Relaxed crystal structures

HfRhGe2 (Pbam), relaxed in r2SCAN:
{"group": "Pbam", "cell": {"a": 9.283, "b": 10.486, "c": 7.987}, "sites": [["Hf", "4g", 0.1631, 0.1819, 0], ["Hf", "8i", 0.1693, 0.4528, 0.2447], ["Rh", "4e", 0, 0, 0.2474], ["Rh", "8i", 0.0997, 0.7459, 0.2518], ["Ge", "4g", 0.0406, 0.6146, 0], ["Ge", "4g", 0.1338, 0.8997, 0], ["Ge", "4h", 0.044, 0.6122, 0.5], ["Ge", "4h", 0.1381, 0.9062, 0.5], ["Ge", "8i", 0.1548, 0.1831, 0.3483]]}

HfRuGe2 (Pbam), relaxed in r2SCAN:
{"group": "Pbam", "cell": {"a": 9.253, "b": 10.393, "c": 8.041}, "sites": [["Hf", "4g", 0.1638, 0.1792, 0], ["Hf", "8i", 0.176, 0.4493, 0.2388], ["Ru", "4e", 0, 0, 0.2457], ["Ru", "8i", 0.0918, 0.7393, 0.2531], ["Ge", "4g", 0.0395, 0.6147, 0], ["Ge", "4g", 0.131, 0.896, 0], ["Ge", "4h", 0.0353, 0.6137, 0.5], ["Ge", "4h", 0.1332, 0.9018, 0.5], ["Ge", "8i", 0.1584, 0.1805, 0.3473]]}

HfRuGe2 (Pbam), relaxed in PBEsol:
{"group": "Pbam", "cell": {"a": 9.181, "b": 10.331, "c": 8.023}, "sites": [["Hf", "4g", 0.1636, 0.1795, 0], ["Hf", "8i", 0.1749, 0.4498, 0.2398], ["Ru", "4e", 0, 0, 0.2451], ["Ru", "8i", 0.092, 0.7405, 0.2515], ["Ge", "4g", 0.0394, 0.6149, 0], ["Ge", "4g", 0.132, 0.8966, 0], ["Ge", "4h", 0.0372, 0.6146, 0.5], ["Ge", "4h", 0.1332, 0.9021, 0.5], ["Ge", "8i", 0.1587, 0.1808, 0.3469]]}
